Relaxed surfaces of SnS2 (P-3m1)

Miller indices refer to the conventional cell with roughly a = 3.6 Å, c = 5.9 Å. A slab's termination, or an adsorbate's site, needn't be the most stable one. Unless it was free, the lattice is the bulk crystal's, which may come from another functional.

A (0001) slab (4 S and 2 Sn atoms), relaxed in r2SCAN:
6
Lattice="3.629 0 0 -1.8145 3.1428 0 0 0 22.9368" pbc="T T F"
S 1.814 1.048 6.835
Sn 0 0 8.31
S 0 2.095 9.786
S 1.814 1.048 13.151
Sn 0 0 14.627
S 0 2.095 16.102

A (0001) slab with H added as an adsorbate (1 H, 12 S and 6 Sn atoms, net moment 0.8 μB), relaxed in r2SCAN with the first 9 atoms held:
19
Lattice="0 6.2855 0 -5.4434 3.1428 0 0 0 22.9368" pbc="T T F"
S -1.814 1.048 5.585
S -3.629 4.19 5.585
S 0 4.19 5.585
Sn 0 0 7.06
Sn -1.814 3.143 7.06
Sn -3.629 6.286 7.06
S -3.629 2.095 8.536
S 0 2.095 8.536
S -1.814 5.238 8.536
S -3.747 4.313 11.919
S -1.835 7.342 11.915
S -5.415 7.426 11.915
Sn -1.951 3.275 13.287
Sn -0.068 0.041 13.424
Sn -3.652 6.404 13.425
S -3.714 2.168 14.916
S -1.875 5.355 14.916
S -5.387 5.258 15.071
H -4.347 4.657 15.716

A (0001) slab with H added as an adsorbate (1 H, 12 S and 6 Sn atoms, net moment 1 μB), relaxed in HSE06+D4 with the first 9 atoms held:
19
Lattice="0 6.2855 0 -5.4434 3.1428 0 0 0 22.9368" pbc="T T F"
S -1.814 1.048 5.585
S -3.629 4.19 5.585
S 0 4.19 5.585
Sn 0 0 7.06
Sn -1.814 3.143 7.06
Sn -3.629 6.286 7.06
S -3.629 2.095 8.536
S 0 2.095 8.536
S -1.814 5.238 8.536
S -3.762 4.303 11.517
S -1.838 7.325 11.51
S -5.418 7.41 11.509
Sn -1.964 3.265 12.864
Sn -0.076 6.31 12.998
Sn -3.658 6.393 12.998
S -1.884 5.363 14.473
S -3.741 8.432 14.472
S -5.373 5.233 14.629
H -4.366 4.653 15.333

A (0001) slab (12 S and 6 Sn atoms), relaxed in HSE06+D4 with the first 9 atoms held:
18
Lattice="0 6.2855 0 -5.4434 3.1428 0 0 0 22.9368" pbc="T T F"
S -1.814 1.048 5.585
S -3.629 4.19 5.585
S 0 4.19 5.585
Sn 0 0 7.06
Sn -1.814 3.143 7.06
Sn -3.629 6.286 7.06
S -3.629 2.095 8.536
S 0 2.095 8.536
S -1.814 5.238 8.536
S -1.814 1.048 11.484
S -3.629 4.19 11.484
S 0 4.19 11.484
Sn 0 0 12.936
Sn -1.814 3.143 12.936
Sn -3.629 6.286 12.936
S -3.629 2.095 14.392
S 0 2.095 14.392
S -1.814 5.238 14.392

A (0001) slab (4 S and 2 Sn atoms), relaxed in r2SCAN+rVV10:
6
Lattice="3.6607 0 0 -1.8303 3.1703 0 0 0 23.1743" pbc="T T F"
S 1.83 1.057 7.14
Sn 0 0 8.605
S 0 2.114 10.069
S 1.83 1.057 13.105
Sn 0 0 14.57
S 0 2.114 16.034

A (0001) slab with H added as an adsorbate (1 H, 12 S and 6 Sn atoms, net moment 0.8 μB), relaxed in r2SCAN+rVV10 with the first 9 atoms held:
19
Lattice="0 6.3405 0 -5.491 3.1703 0 0 0 23.1743" pbc="T T F"
S -1.83 1.057 5.89
S -3.661 4.227 5.89
S 0 4.227 5.89
Sn 0 0 7.355
Sn -1.83 3.17 7.355
Sn -3.661 6.341 7.355
S -3.661 2.114 8.819
S 0 2.114 8.819
S -1.83 5.284 8.819
S -1.792 1.091 11.888
S -3.667 4.182 11.888
S -0.102 4.289 11.892
Sn -3.792 6.42 13.267
Sn -0.007 0.062 13.377
Sn -1.884 3.151 13.378
S -0.09 2.126 14.867
S -3.715 2.19 14.868
S -1.748 5.239 15.012
H -0.706 4.646 15.666

A (0001) slab (12 S and 6 Sn atoms), relaxed in HSE06+D4 with the first 9 atoms held:
18
Lattice="0 6.3405 0 -5.491 3.1703 0 0 0 23.1743" pbc="T T F"
S -1.83 1.057 5.89
S -3.661 4.227 5.89
S 0 4.227 5.89
Sn 0 0 7.355
Sn -1.83 3.17 7.355
Sn -3.661 6.341 7.355
S -3.661 2.114 8.819
S 0 2.114 8.819
S -1.83 5.284 8.819
S -1.83 1.057 11.72
S -3.661 4.227 11.72
S 0 4.227 11.72
Sn 0 0 13.161
Sn -1.83 3.17 13.161
Sn -3.661 6.341 13.161
S -3.661 2.114 14.604
S 0 2.114 14.604
S -1.83 5.284 14.604

A (0001) slab with H added as an adsorbate (1 H, 12 S and 6 Sn atoms, net moment 1 μB), relaxed in HSE06+D4 with the first 9 atoms held:
19
Lattice="0 6.3405 0 -5.491 3.1703 0 0 0 23.1743" pbc="T T F"
S -1.83 1.057 5.89
S -3.661 4.227 5.89
S 0 4.227 5.89
Sn 0 0 7.355
Sn -1.83 3.17 7.355
Sn -3.661 6.341 7.355
S -3.661 2.114 8.819
S 0 2.114 8.819
S -1.83 5.284 8.819
S -3.784 4.296 11.757
S -5.458 7.427 11.752
S -1.843 7.35 11.752
Sn -1.978 3.253 13.105
Sn -0.067 6.317 13.22
Sn -3.676 6.406 13.222
S -1.891 5.375 14.691
S -3.773 8.458 14.691
S -5.393 5.225 14.844
H -4.389 4.644 15.55

A (0001) slab with H added as an adsorbate (1 H, 12 S and 6 Sn atoms), relaxed in HSE06+D4 with the first 9 atoms held:
19
Lattice="0 6.3405 0 -5.491 3.1703 0 0 0 23.1743" pbc="T T F"
S -1.83 1.057 5.89
S -3.661 4.227 5.89
S 0 4.227 5.89
Sn 0 0 7.355
Sn -1.83 3.17 7.355
Sn -3.661 6.341 7.355
S -3.661 2.114 8.819
S 0 2.114 8.819
S -1.83 5.284 8.819
S -1.853 7.346 11.749
S -5.467 7.423 11.746
S -3.788 4.293 11.757
Sn -1.982 3.248 13.102
Sn -0.075 6.313 13.207
Sn -3.686 6.409 13.219
S -1.898 5.351 14.673
S -3.778 8.48 14.69
S -5.413 5.222 14.823
H -4.36 4.63 15.458
